Relaxed structures from a DFT study of Si2H6 adsorbed on Ru(0001), with a quarter layer of O in hcp hollows (2×2)

They can include metastable forms and reference structures, such as a clean host or a free molecule. Learned potentials proposed many of the starting structures, and made any amorphous part.

A slab (H6O4Ru64Si2), relaxed in r2SCAN+rVV10 with the first 32 atoms held:
76
Lattice="10.788 0 0 -5.394 9.3427 0 0 0 28" pbc="T T F"
Ru 0 1.557 5
Ru 2.697 1.557 5
Ru 5.394 1.557 5
Ru 8.091 1.557 5
Ru -1.349 3.893 5
Ru 1.349 3.893 5
Ru 4.045 3.893 5
Ru 6.743 3.893 5
Ru -2.697 6.229 5
Ru 0 6.229 5
Ru 2.697 6.229 5
Ru 5.394 6.229 5
Ru -4.045 8.564 5
Ru -1.349 8.564 5
Ru 1.349 8.564 5
Ru 4.045 8.564 5
Ru 1.349 0.779 7.126
Ru 4.045 0.779 7.126
Ru 6.743 0.779 7.126
Ru 9.44 0.779 7.126
Ru 0 3.114 7.126
Ru 2.697 3.114 7.126
Ru 5.394 3.114 7.126
Ru 8.091 3.114 7.126
Ru -1.349 5.45 7.126
Ru 1.349 5.45 7.126
Ru 4.045 5.45 7.126
Ru 6.743 5.45 7.126
Ru -2.697 7.786 7.126
Ru 0 7.786 7.126
Ru 2.697 7.786 7.126
Ru 5.394 7.786 7.126
Ru 5.397 1.545 9.225
Ru 0.005 1.55 9.212
Ru 1.33 3.908 9.25
Ru -2.695 6.233 9.227
Ru 2.709 6.226 9.212
Ru 2.694 1.531 9.256
Ru 8.086 1.525 9.263
Ru -1.325 3.908 9.255
Ru 4.07 3.907 9.268
Ru 6.72 3.905 9.267
Ru 0.007 6.2 9.256
Ru 5.397 6.195 9.263
Ru -4.023 8.593 9.267
Ru -1.379 8.581 9.257
Ru 1.379 8.571 9.268
Ru 4.025 8.582 9.262
Ru 9.346 0.749 11.345
Ru 2.69 3.121 11.275
Ru 8.094 3.108 11.255
Ru -0.006 3.219 11.335
Ru -1.25 5.394 11.34
Ru 1.276 5.402 11.346
Ru 6.666 5.381 11.35
Ru -0.009 7.787 11.252
Ru 5.381 7.755 11.346
Ru 4.005 0.723 11.377
Ru 6.827 0.72 11.359
Ru 5.392 3.194 11.355
Ru 4.121 5.383 11.361
Ru -2.664 7.842 11.376
Ru 2.695 7.866 11.356
Ru 1.393 0.746 11.518
H 2.639 1.63 12.451
O 5.446 1.557 12.503
O -0.147 1.681 12.531
O -2.663 6.137 12.474
O 2.69 6.213 12.489
H 5.291 7.382 13.025
Si -4.384 8.621 13.409
H -3.318 7.843 14.108
H 9.17 0.626 14.672
Si -0.211 0.397 15.084
H 0.452 1.681 15.417
H 5.19 8.872 16.293

A slab (H6O4Ru64Si2), relaxed in r2SCAN+rVV10 with the first 32 atoms held:
76
Lattice="10.788 0 0 -5.394 9.3427 0 0 0 28" pbc="T T F"
Ru 0 1.557 5
Ru 2.697 1.557 5
Ru 5.394 1.557 5
Ru 8.091 1.557 5
Ru -1.349 3.893 5
Ru 1.349 3.893 5
Ru 4.045 3.893 5
Ru 6.743 3.893 5
Ru -2.697 6.229 5
Ru 0 6.229 5
Ru 2.697 6.229 5
Ru 5.394 6.229 5
Ru -4.045 8.564 5
Ru -1.349 8.564 5
Ru 1.349 8.564 5
Ru 4.045 8.564 5
Ru 1.349 0.779 7.126
Ru 4.045 0.779 7.126
Ru 6.743 0.779 7.126
Ru 9.44 0.779 7.126
Ru 0 3.114 7.126
Ru 2.697 3.114 7.126
Ru 5.394 3.114 7.126
Ru 8.091 3.114 7.126
Ru -1.349 5.45 7.126
Ru 1.349 5.45 7.126
Ru 4.045 5.45 7.126
Ru 6.743 5.45 7.126
Ru -2.697 7.786 7.126
Ru 0 7.786 7.126
Ru 2.697 7.786 7.126
Ru 5.394 7.786 7.126
Ru 0.005 1.55 9.201
Ru 8.106 1.526 9.246
Ru 5.396 1.552 9.234
Ru -1.331 3.898 9.243
Ru 1.325 3.907 9.237
Ru 6.72 3.909 9.246
Ru -2.698 6.229 9.206
Ru 0.004 6.198 9.245
Ru 2.714 6.231 9.229
Ru 2.708 1.524 9.251
Ru 4.075 3.904 9.267
Ru 5.41 6.205 9.274
Ru -4.028 8.569 9.274
Ru -1.374 8.579 9.253
Ru 1.377 8.578 9.253
Ru 4.037 8.594 9.27
Ru 8.083 3.113 11.244
Ru -0.009 7.787 11.243
Ru 6.811 0.733 11.339
Ru 2.669 3.089 11.262
Ru -0.001 3.209 11.323
Ru -1.263 5.391 11.326
Ru 1.244 5.391 11.325
Ru 3.979 0.735 11.355
Ru 1.436 0.775 11.366
Ru 9.37 0.766 11.437
Ru 5.414 3.162 11.382
Ru 4.078 5.395 11.403
Ru 6.7 5.401 11.437
Ru 2.653 7.849 11.355
Ru -2.662 7.854 11.369
Ru 5.361 7.77 11.517
H 3.951 3.794 12.375
H -4.114 8.518 12.418
O 5.43 1.502 12.512
O 0.071 1.682 12.517
O -2.544 6.212 12.517
O 2.568 6.203 12.485
Si 5.593 6.329 13.429
Si 4.181 8.698 13.417
H 4.472 5.736 14.216
H 3.068 8.036 14.155
H 10.337 0.115 14.446
H 6.659 6.618 14.426

A slab (H6O4Ru64Si2), relaxed in r2SCAN+rVV10 with the first 32 atoms held:
76
Lattice="10.788 0 0 -5.394 9.3427 0 0 0 28" pbc="T T F"
Ru 0 1.557 5
Ru 2.697 1.557 5
Ru 5.394 1.557 5
Ru 8.091 1.557 5
Ru -1.349 3.893 5
Ru 1.349 3.893 5
Ru 4.045 3.893 5
Ru 6.743 3.893 5
Ru -2.697 6.229 5
Ru 0 6.229 5
Ru 2.697 6.229 5
Ru 5.394 6.229 5
Ru -4.045 8.564 5
Ru -1.349 8.564 5
Ru 1.349 8.564 5
Ru 4.045 8.564 5
Ru 1.349 0.779 7.126
Ru 4.045 0.779 7.126
Ru 6.743 0.779 7.126
Ru 9.44 0.779 7.126
Ru 0 3.114 7.126
Ru 2.697 3.114 7.126
Ru 5.394 3.114 7.126
Ru 8.091 3.114 7.126
Ru -1.349 5.45 7.126
Ru 1.349 5.45 7.126
Ru 4.045 5.45 7.126
Ru 6.743 5.45 7.126
Ru -2.697 7.786 7.126
Ru 0 7.786 7.126
Ru 2.697 7.786 7.126
Ru 5.394 7.786 7.126
Ru 0.015 1.557 9.223
Ru 5.392 1.553 9.22
Ru -1.328 3.883 9.222
Ru 6.73 3.885 9.222
Ru -2.688 6.23 9.234
Ru 0.017 6.209 9.237
Ru 2.701 6.221 9.231
Ru 5.387 6.212 9.239
Ru -4.033 8.584 9.247
Ru -1.355 8.586 9.245
Ru 2.704 1.541 9.267
Ru 8.096 1.538 9.293
Ru 1.321 3.914 9.264
Ru 4.079 3.913 9.266
Ru 1.369 8.571 9.274
Ru 4.032 8.569 9.271
Ru 1.434 0.767 11.346
Ru 3.97 0.772 11.346
Ru 2.699 3.131 11.26
Ru 8.094 3.145 11.255
Ru 0.018 3.196 11.341
Ru 5.376 3.193 11.341
Ru -2.694 7.863 11.288
Ru 6.828 0.738 11.37
Ru 9.365 0.74 11.368
Ru -1.32 5.391 11.378
Ru 1.305 5.399 11.358
Ru 4.097 5.396 11.36
Ru 6.724 5.396 11.378
Ru -0.026 7.803 11.37
Ru 5.425 7.805 11.368
Ru 2.7 7.875 11.371
O 0.011 1.582 12.486
O 5.402 1.58 12.488
O 2.703 6.225 12.508
H -1.465 4.987 12.981
H 6.877 4.966 12.97
H 0.056 8.111 13.019
H 5.356 8.111 13.022
Si -1.155 6.813 13.265
Si 6.552 6.808 13.264
O -2.697 7.461 13.6
H -0.59 6.519 14.601
H 5.988 6.505 14.597

A slab (H6O4Ru64Si2), relaxed in r2SCAN+rVV10 with the first 32 atoms held:
76
Lattice="10.788 0 0 -5.394 9.3427 0 0 0 28" pbc="T T F"
Ru 0 1.557 5
Ru 2.697 1.557 5
Ru 5.394 1.557 5
Ru 8.091 1.557 5
Ru -1.349 3.893 5
Ru 1.349 3.893 5
Ru 4.045 3.893 5
Ru 6.743 3.893 5
Ru -2.697 6.229 5
Ru 0 6.229 5
Ru 2.697 6.229 5
Ru 5.394 6.229 5
Ru -4.045 8.564 5
Ru -1.349 8.564 5
Ru 1.349 8.564 5
Ru 4.045 8.564 5
Ru 1.349 0.779 7.126
Ru 4.045 0.779 7.126
Ru 6.743 0.779 7.126
Ru 9.44 0.779 7.126
Ru 0 3.114 7.126
Ru 2.697 3.114 7.126
Ru 5.394 3.114 7.126
Ru 8.091 3.114 7.126
Ru -1.349 5.45 7.126
Ru 1.349 5.45 7.126
Ru 4.045 5.45 7.126
Ru 6.743 5.45 7.126
Ru -2.697 7.786 7.126
Ru 0 7.786 7.126
Ru 2.697 7.786 7.126
Ru 5.394 7.786 7.126
Ru 0.006 1.551 9.221
Ru 5.4 1.554 9.22
Ru -2.691 6.23 9.213
Ru 2.706 6.23 9.214
Ru 2.699 1.532 9.275
Ru 8.099 1.532 9.274
Ru -1.323 3.907 9.262
Ru 1.326 3.909 9.261
Ru 4.069 3.904 9.267
Ru 6.722 3.907 9.263
Ru 0.004 6.205 9.263
Ru 5.396 6.189 9.254
Ru -4.023 8.576 9.27
Ru -1.37 8.583 9.269
Ru 1.375 8.579 9.272
Ru 4.026 8.579 9.266
Ru 2.702 3.119 11.263
Ru 8.086 3.121 11.263
Ru 0.001 3.226 11.341
Ru 1.267 5.412 11.349
Ru 0 7.789 11.264
Ru 5.393 7.815 11.341
Ru 1.438 0.736 11.377
Ru 3.966 0.734 11.361
Ru 6.829 0.73 11.36
Ru 9.36 0.741 11.375
Ru 5.394 3.192 11.354
Ru -1.26 5.408 11.351
Ru 4.098 5.38 11.38
Ru 6.697 5.384 11.378
Ru -2.687 7.869 11.357
Ru 2.689 7.871 11.358
H 5.412 6.382 12.352
O 0.009 1.634 12.474
O 5.402 1.55 12.488
O -2.642 6.222 12.499
O 2.654 6.223 12.498
Si 5.388 8.323 13.755
H -4.206 9.123 14.18
H 4.195 9.125 14.177
H 4.196 5.561 14.79
H 6.603 5.581 14.808
Si 5.39 6.392 15.097
H 5.376 6.746 16.542

A slab (H6O4Ru64Si2), relaxed in r2SCAN+rVV10 with the first 32 atoms held:
76
Lattice="10.788 0 0 -5.394 9.3427 0 0 0 28" pbc="T T F"
Ru 0 1.557 5
Ru 2.697 1.557 5
Ru 5.394 1.557 5
Ru 8.091 1.557 5
Ru -1.349 3.893 5
Ru 1.349 3.893 5
Ru 4.045 3.893 5
Ru 6.743 3.893 5
Ru -2.697 6.229 5
Ru 0 6.229 5
Ru 2.697 6.229 5
Ru 5.394 6.229 5
Ru -4.045 8.564 5
Ru -1.349 8.564 5
Ru 1.349 8.564 5
Ru 4.045 8.564 5
Ru 1.349 0.779 7.126
Ru 4.045 0.779 7.126
Ru 6.743 0.779 7.126
Ru 9.44 0.779 7.126
Ru 0 3.114 7.126
Ru 2.697 3.114 7.126
Ru 5.394 3.114 7.126
Ru 8.091 3.114 7.126
Ru -1.349 5.45 7.126
Ru 1.349 5.45 7.126
Ru 4.045 5.45 7.126
Ru 6.743 5.45 7.126
Ru -2.697 7.786 7.126
Ru 0 7.786 7.126
Ru 2.697 7.786 7.126
Ru 5.394 7.786 7.126
Ru 0.006 1.551 9.221
Ru 5.4 1.554 9.22
Ru -2.691 6.229 9.213
Ru 2.706 6.23 9.214
Ru 2.699 1.532 9.275
Ru 8.099 1.532 9.274
Ru -1.323 3.907 9.262
Ru 1.326 3.909 9.261
Ru 4.069 3.904 9.267
Ru 6.722 3.907 9.263
Ru 0.004 6.205 9.263
Ru 5.397 6.189 9.254
Ru -4.023 8.576 9.27
Ru -1.37 8.583 9.269
Ru 1.375 8.579 9.272
Ru 4.026 8.579 9.266
Ru 2.702 3.119 11.263
Ru 8.086 3.121 11.263
Ru 0.001 3.225 11.342
Ru 1.267 5.412 11.349
Ru 0 7.789 11.264
Ru 5.393 7.816 11.34
Ru 1.438 0.736 11.377
Ru 3.966 0.733 11.361
Ru 6.83 0.73 11.36
Ru 9.36 0.741 11.376
Ru 5.394 3.192 11.354
Ru -1.26 5.408 11.351
Ru 4.098 5.379 11.38
Ru 6.697 5.384 11.378
Ru -2.687 7.869 11.357
Ru 2.688 7.871 11.358
H 5.413 6.383 12.351
O 0.01 1.633 12.474
O 5.402 1.55 12.488
O -2.642 6.222 12.499
O 2.653 6.223 12.498
Si 5.38 8.318 13.755
H -4.214 9.115 14.185
H 4.187 9.121 14.176
H 4.192 5.545 14.78
H 6.598 5.58 14.816
Si 5.379 6.384 15.095
H 5.352 6.741 16.539

A slab (H6O4Ru64Si2), relaxed in r2SCAN+rVV10 with the first 32 atoms held:
76
Lattice="10.788 0 0 -5.394 9.3427 0 0 0 28" pbc="T T F"
Ru 0 1.557 5
Ru 2.697 1.557 5
Ru 5.394 1.557 5
Ru 8.091 1.557 5
Ru -1.349 3.893 5
Ru 1.349 3.893 5
Ru 4.045 3.893 5
Ru 6.743 3.893 5
Ru -2.697 6.229 5
Ru 0 6.229 5
Ru 2.697 6.229 5
Ru 5.394 6.229 5
Ru -4.045 8.564 5
Ru -1.349 8.564 5
Ru 1.349 8.564 5
Ru 4.045 8.564 5
Ru 1.349 0.779 7.126
Ru 4.045 0.779 7.126
Ru 6.743 0.779 7.126
Ru 9.44 0.779 7.126
Ru 0 3.114 7.126
Ru 2.697 3.114 7.126
Ru 5.394 3.114 7.126
Ru 8.091 3.114 7.126
Ru -1.349 5.45 7.126
Ru 1.349 5.45 7.126
Ru 4.045 5.45 7.126
Ru 6.743 5.45 7.126
Ru -2.697 7.786 7.126
Ru 0 7.786 7.126
Ru 2.697 7.786 7.126
Ru 5.394 7.786 7.126
Ru 0.008 1.556 9.21
Ru 5.39 1.554 9.227
Ru -2.684 6.232 9.224
Ru 2.705 6.221 9.213
Ru 2.683 1.525 9.266
Ru 8.09 1.531 9.255
Ru -1.321 3.914 9.265
Ru 1.326 3.901 9.267
Ru 4.075 3.908 9.262
Ru 6.722 3.908 9.265
Ru 0.01 6.199 9.271
Ru 5.394 6.201 9.267
Ru -4.024 8.58 9.254
Ru -1.379 8.581 9.255
Ru 1.377 8.572 9.257
Ru 4.023 8.574 9.251
Ru 6.84 0.724 11.339
Ru 9.347 0.735 11.336
Ru 2.723 3.134 11.349
Ru 8.097 3.116 11.255
Ru 5.418 3.222 11.346
Ru -0.007 7.796 11.257
Ru 5.384 7.787 11.275
Ru 2.701 7.875 11.349
Ru 4.013 0.723 11.371
Ru -0.019 3.209 11.351
Ru -1.254 5.407 11.36
Ru 1.28 5.411 11.359
Ru 4.141 5.419 11.36
Ru 6.673 5.414 11.354
Ru -2.672 7.847 11.369
Ru 1.388 0.757 11.513
O -0.18 1.625 12.529
O 5.492 1.59 12.48
O -2.671 6.188 12.503
O 2.71 6.244 12.489
H -4.135 8.588 12.452
H 3.039 3.358 13.029
Si 2.507 1.773 13.395
H -0.517 8.948 14.172
H 1.464 2.179 14.384
Si 4.129 0.737 14.78
H 5.068 1.746 15.331
H 3.305 0.182 15.891

A slab (H6O4Ru64Si2), relaxed in r2SCAN+rVV10 with the first 32 atoms held:
76
Lattice="10.788 0 0 -5.394 9.3427 0 0 0 28" pbc="T T F"
Ru 0 1.557 5
Ru 2.697 1.557 5
Ru 5.394 1.557 5
Ru 8.091 1.557 5
Ru -1.349 3.893 5
Ru 1.349 3.893 5
Ru 4.045 3.893 5
Ru 6.743 3.893 5
Ru -2.697 6.229 5
Ru 0 6.229 5
Ru 2.697 6.229 5
Ru 5.394 6.229 5
Ru -4.045 8.564 5
Ru -1.349 8.564 5
Ru 1.349 8.564 5
Ru 4.045 8.564 5
Ru 1.349 0.779 7.126
Ru 4.045 0.779 7.126
Ru 6.743 0.779 7.126
Ru 9.44 0.779 7.126
Ru 0 3.114 7.126
Ru 2.697 3.114 7.126
Ru 5.394 3.114 7.126
Ru 8.091 3.114 7.126
Ru -1.349 5.45 7.126
Ru 1.349 5.45 7.126
Ru 4.045 5.45 7.126
Ru 6.743 5.45 7.126
Ru -2.697 7.786 7.126
Ru 0 7.786 7.126
Ru 2.697 7.786 7.126
Ru 5.394 7.786 7.126
Ru 0.006 1.551 9.221
Ru 5.4 1.554 9.22
Ru -2.692 6.23 9.213
Ru 2.706 6.23 9.214
Ru 2.699 1.532 9.275
Ru 8.099 1.532 9.274
Ru -1.322 3.907 9.263
Ru 1.326 3.909 9.261
Ru 4.069 3.904 9.267
Ru 6.722 3.907 9.263
Ru 0.004 6.205 9.263
Ru 5.396 6.189 9.254
Ru -4.023 8.575 9.271
Ru -1.37 8.583 9.269
Ru 1.375 8.579 9.272
Ru 4.026 8.579 9.266
Ru 2.702 3.119 11.263
Ru 8.086 3.121 11.263
Ru 0.001 3.226 11.342
Ru 1.267 5.412 11.349
Ru 0 7.789 11.264
Ru 5.393 7.815 11.342
Ru 1.438 0.736 11.377
Ru 3.966 0.734 11.361
Ru 6.83 0.73 11.36
Ru 9.36 0.741 11.375
Ru 5.394 3.192 11.354
Ru -1.259 5.408 11.351
Ru 4.098 5.38 11.38
Ru 6.697 5.384 11.378
Ru -2.686 7.87 11.357
Ru 2.689 7.871 11.358
H 5.411 6.377 12.352
O 0.009 1.634 12.474
O 5.402 1.55 12.488
O -2.642 6.222 12.499
O 2.653 6.224 12.498
Si 5.389 8.329 13.755
H -4.205 9.128 14.179
H 4.196 9.129 14.179
H 4.204 5.567 14.797
H 6.611 5.594 14.816
Si 5.396 6.402 15.1
H 5.38 6.767 16.542

A slab (H6O4Ru64Si2), relaxed in r2SCAN+rVV10 with the first 32 atoms held:
76
Lattice="10.788 0 0 -5.394 9.3427 0 0 0 28" pbc="T T F"
Ru 0 1.557 5
Ru 2.697 1.557 5
Ru 5.394 1.557 5
Ru 8.091 1.557 5
Ru -1.349 3.893 5
Ru 1.349 3.893 5
Ru 4.045 3.893 5
Ru 6.743 3.893 5
Ru -2.697 6.229 5
Ru 0 6.229 5
Ru 2.697 6.229 5
Ru 5.394 6.229 5
Ru -4.045 8.564 5
Ru -1.349 8.564 5
Ru 1.349 8.564 5
Ru 4.045 8.564 5
Ru 1.349 0.779 7.126
Ru 4.045 0.779 7.126
Ru 6.743 0.779 7.126
Ru 9.44 0.779 7.126
Ru 0 3.114 7.126
Ru 2.697 3.114 7.126
Ru 5.394 3.114 7.126
Ru 8.091 3.114 7.126
Ru -1.349 5.45 7.126
Ru 1.349 5.45 7.126
Ru 4.045 5.45 7.126
Ru 6.743 5.45 7.126
Ru -2.697 7.786 7.126
Ru 0 7.786 7.126
Ru 2.697 7.786 7.126
Ru 5.394 7.786 7.126
Ru 0.004 1.555 9.219
Ru 5.405 1.554 9.213
Ru 6.708 3.912 9.249
Ru -2.689 6.221 9.213
Ru 2.703 6.226 9.219
Ru 2.705 1.529 9.263
Ru 8.098 1.532 9.27
Ru -1.323 3.9 9.269
Ru 1.327 3.902 9.272
Ru 4.073 3.898 9.265
Ru 0.009 6.199 9.271
Ru 5.403 6.202 9.265
Ru -4.017 8.572 9.262
Ru -1.367 8.575 9.26
Ru 1.379 8.571 9.272
Ru 4.027 8.578 9.272
Ru 1.452 0.719 11.342
Ru 3.972 0.727 11.349
Ru 2.704 3.116 11.263
Ru 8.119 3.098 11.34
Ru 0.004 7.784 11.262
Ru 5.396 7.778 11.263
Ru -2.689 7.875 11.349
Ru 6.818 0.723 11.361
Ru 9.367 0.727 11.375
Ru 0.009 3.203 11.375
Ru 5.36 3.183 11.379
Ru -1.262 5.412 11.361
Ru 1.271 5.403 11.36
Ru 4.122 5.406 11.352
Ru 6.666 5.445 11.379
Ru 2.699 7.876 11.36
H 6.872 3.817 12.345
O 0.075 1.515 12.473
O 5.373 1.51 12.5
O 2.703 6.225 12.487
O -2.666 6.27 12.5
Si 8.562 2.843 13.753
H 8.66 1.41 14.178
H -0.936 3.477 14.178
H 5.576 3.166 14.806
H 6.767 5.257 14.791
Si 6.886 3.807 15.094
H 7.2 3.635 16.538

A slab (H6O4Ru64Si2), relaxed in rev-vdW-DF2 with the first 32 atoms held:
76
Lattice="10.8452 0 0 -5.4226 9.3922 0 0 0 28.1484" pbc="T T F"
Ru 0 1.565 5.027
Ru 2.711 1.565 5.027
Ru 5.423 1.565 5.027
Ru 8.134 1.565 5.027
Ru -1.356 3.914 5.027
Ru 1.356 3.914 5.027
Ru 4.066 3.914 5.027
Ru 6.779 3.914 5.027
Ru -2.711 6.262 5.027
Ru 0 6.262 5.027
Ru 2.711 6.262 5.027
Ru 5.423 6.262 5.027
Ru -4.066 8.609 5.027
Ru -1.356 8.609 5.027
Ru 1.356 8.609 5.027
Ru 4.066 8.609 5.027
Ru 1.356 0.783 7.164
Ru 4.066 0.783 7.164
Ru 6.779 0.783 7.164
Ru 9.49 0.783 7.164
Ru 0 3.131 7.164
Ru 2.711 3.131 7.164
Ru 5.423 3.131 7.164
Ru 8.134 3.131 7.164
Ru -1.356 5.479 7.164
Ru 1.356 5.479 7.164
Ru 4.066 5.479 7.164
Ru 6.779 5.479 7.164
Ru -2.711 7.827 7.164
Ru 0 7.827 7.164
Ru 2.711 7.827 7.164
Ru 5.423 7.827 7.164
Ru 8.138 1.543 9.333
Ru 0.014 1.562 9.27
Ru 2.717 1.551 9.311
Ru 5.42 1.56 9.267
Ru -1.34 3.897 9.261
Ru 1.334 3.93 9.305
Ru 4.095 3.928 9.307
Ru 6.768 3.897 9.263
Ru 0.007 6.244 9.29
Ru 5.424 6.245 9.292
Ru -2.703 6.257 9.284
Ru 2.716 6.261 9.28
Ru -4.057 8.633 9.29
Ru -1.361 8.635 9.29
Ru 1.377 8.616 9.325
Ru 4.051 8.615 9.322
Ru 2.713 3.153 11.318
Ru -2.71 7.889 11.34
Ru 6.862 0.747 11.43
Ru 9.416 0.75 11.427
Ru 1.437 0.774 11.401
Ru 3.997 0.781 11.402
Ru 0.022 3.205 11.428
Ru 5.398 3.199 11.429
Ru 8.138 3.161 11.359
Ru 1.308 5.434 11.414
Ru 4.12 5.431 11.414
Ru -1.313 5.467 11.414
Ru 6.747 5.474 11.411
Ru -0.025 7.836 11.406
Ru 5.451 7.838 11.407
Ru 2.712 7.915 11.428
H -1.404 4.005 12.484
H 6.84 4.01 12.474
O 0.023 1.549 12.566
O 5.42 1.546 12.571
O 2.718 6.254 12.57
H -0.049 8.08 13.129
H 5.473 8.084 13.129
Si -1.192 6.812 13.349
Si 6.615 6.813 13.348
O -2.711 7.563 13.67
H -0.67 6.411 14.688
H 6.091 6.413 14.687

A slab (H6O4Ru64Si2), relaxed in vdW-DF2 with the first 32 atoms held:
76
Lattice="11.1785 0 0 -5.5893 9.6809 0 0 0 29.0136" pbc="T T F"
Ru 0 1.613 5.181
Ru 2.795 1.613 5.181
Ru 5.589 1.613 5.181
Ru 8.384 1.613 5.181
Ru -1.398 4.034 5.181
Ru 1.398 4.034 5.181
Ru 4.191 4.034 5.181
Ru 6.987 4.034 5.181
Ru -2.795 6.455 5.181
Ru 0 6.455 5.181
Ru 2.795 6.455 5.181
Ru 5.589 6.455 5.181
Ru -4.191 8.874 5.181
Ru -1.398 8.874 5.181
Ru 1.398 8.874 5.181
Ru 4.191 8.874 5.181
Ru 1.398 0.807 7.384
Ru 4.191 0.807 7.384
Ru 6.987 0.807 7.384
Ru 9.782 0.807 7.384
Ru 0 3.227 7.384
Ru 2.795 3.227 7.384
Ru 5.589 3.227 7.384
Ru 8.384 3.227 7.384
Ru -1.398 5.647 7.384
Ru 1.398 5.647 7.384
Ru 4.191 5.647 7.384
Ru 6.987 5.647 7.384
Ru -2.795 8.068 7.384
Ru 0 8.068 7.384
Ru 2.795 8.068 7.384
Ru 5.589 8.068 7.384
Ru 0.014 1.612 9.543
Ru 5.587 1.61 9.54
Ru -1.379 4.018 9.544
Ru 6.973 4.019 9.544
Ru 2.8 1.596 9.597
Ru 8.387 1.588 9.625
Ru 1.367 4.054 9.59
Ru 4.229 4.051 9.593
Ru -2.786 6.444 9.573
Ru 0.006 6.437 9.581
Ru 5.592 6.436 9.583
Ru 2.8 6.455 9.556
Ru -4.185 8.9 9.574
Ru -1.4 8.902 9.573
Ru 1.417 8.88 9.626
Ru 4.177 8.88 9.622
Ru 1.496 0.79 11.748
Ru 4.105 0.798 11.748
Ru 2.796 3.252 11.652
Ru 8.388 3.265 11.707
Ru -2.793 8.145 11.659
Ru 7.085 0.764 11.785
Ru 9.694 0.768 11.78
Ru 0.026 3.324 11.784
Ru 5.56 3.318 11.784
Ru -1.337 5.641 11.791
Ru 1.339 5.591 11.762
Ru 4.257 5.588 11.762
Ru 6.939 5.647 11.787
Ru -0.04 8.071 11.758
Ru 5.631 8.073 11.759
Ru 2.796 8.174 11.784
H -1.468 4.12 12.821
H 7.072 4.127 12.81
O 0.028 1.595 12.899
O 5.583 1.592 12.905
O 2.801 6.445 12.905
H -0.197 8.235 13.558
H 5.791 8.239 13.557
Si -1.254 6.981 13.788
Si 6.845 6.982 13.787
O -2.794 7.689 14.116
H -0.725 6.542 15.1
H 6.314 6.542 15.098

A slab (H6O4Ru64Si2), relaxed in RPBE with the first 32 atoms held:
76
Lattice="10.939 0 0 -5.4695 9.4735 0 0 0 28.392" pbc="T T F"
Ru 0 1.579 5.07
Ru 2.735 1.579 5.07
Ru 5.47 1.579 5.07
Ru 8.204 1.579 5.07
Ru -1.368 3.947 5.07
Ru 1.368 3.947 5.07
Ru 4.102 3.947 5.07
Ru 6.837 3.947 5.07
Ru -2.735 6.316 5.07
Ru 0 6.316 5.07
Ru 2.735 6.316 5.07
Ru 5.469 6.316 5.07
Ru -4.102 8.684 5.07
Ru -1.368 8.684 5.07
Ru 1.368 8.684 5.07
Ru 4.102 8.684 5.07
Ru 1.368 0.79 7.226
Ru 4.102 0.79 7.226
Ru 6.837 0.79 7.226
Ru 9.572 0.79 7.226
Ru 0 3.158 7.226
Ru 2.735 3.158 7.226
Ru 5.469 3.158 7.226
Ru 8.204 3.158 7.226
Ru -1.368 5.526 7.226
Ru 1.368 5.526 7.226
Ru 4.102 5.526 7.226
Ru 6.837 5.526 7.226
Ru -2.735 7.895 7.226
Ru 0 7.895 7.226
Ru 2.735 7.895 7.226
Ru 5.47 7.895 7.226
Ru 0.013 1.578 9.347
Ru 5.469 1.575 9.345
Ru 2.742 1.563 9.395
Ru 8.208 1.56 9.425
Ru -1.347 3.937 9.351
Ru 6.824 3.939 9.351
Ru 1.34 3.968 9.392
Ru 4.135 3.968 9.394
Ru -2.726 6.319 9.362
Ru 0.017 6.297 9.366
Ru 2.739 6.308 9.357
Ru 5.461 6.3 9.369
Ru -4.087 8.703 9.377
Ru -1.377 8.705 9.374
Ru 1.387 8.69 9.409
Ru 4.088 8.688 9.405
Ru 2.737 3.174 11.412
Ru 8.207 3.191 11.412
Ru -2.732 7.981 11.444
Ru 6.921 0.748 11.529
Ru 1.45 0.78 11.5
Ru 4.029 0.785 11.5
Ru 9.497 0.75 11.526
Ru 0.017 3.239 11.496
Ru 5.451 3.237 11.496
Ru -1.338 5.468 11.534
Ru 1.326 5.475 11.512
Ru 4.151 5.472 11.514
Ru 6.819 5.474 11.535
Ru -0.037 7.908 11.53
Ru 5.51 7.911 11.527
Ru 2.736 7.982 11.531
O 0.011 1.607 12.66
O 5.476 1.605 12.662
O 2.74 6.309 12.68
H -1.476 5.04 13.143
H 6.953 5.005 13.126
H 0.033 8.202 13.196
H 5.449 8.194 13.2
Si 6.656 6.885 13.45
Si -1.188 6.891 13.451
O -2.737 7.529 13.868
H -0.58 6.583 14.778
H 6.05 6.563 14.775
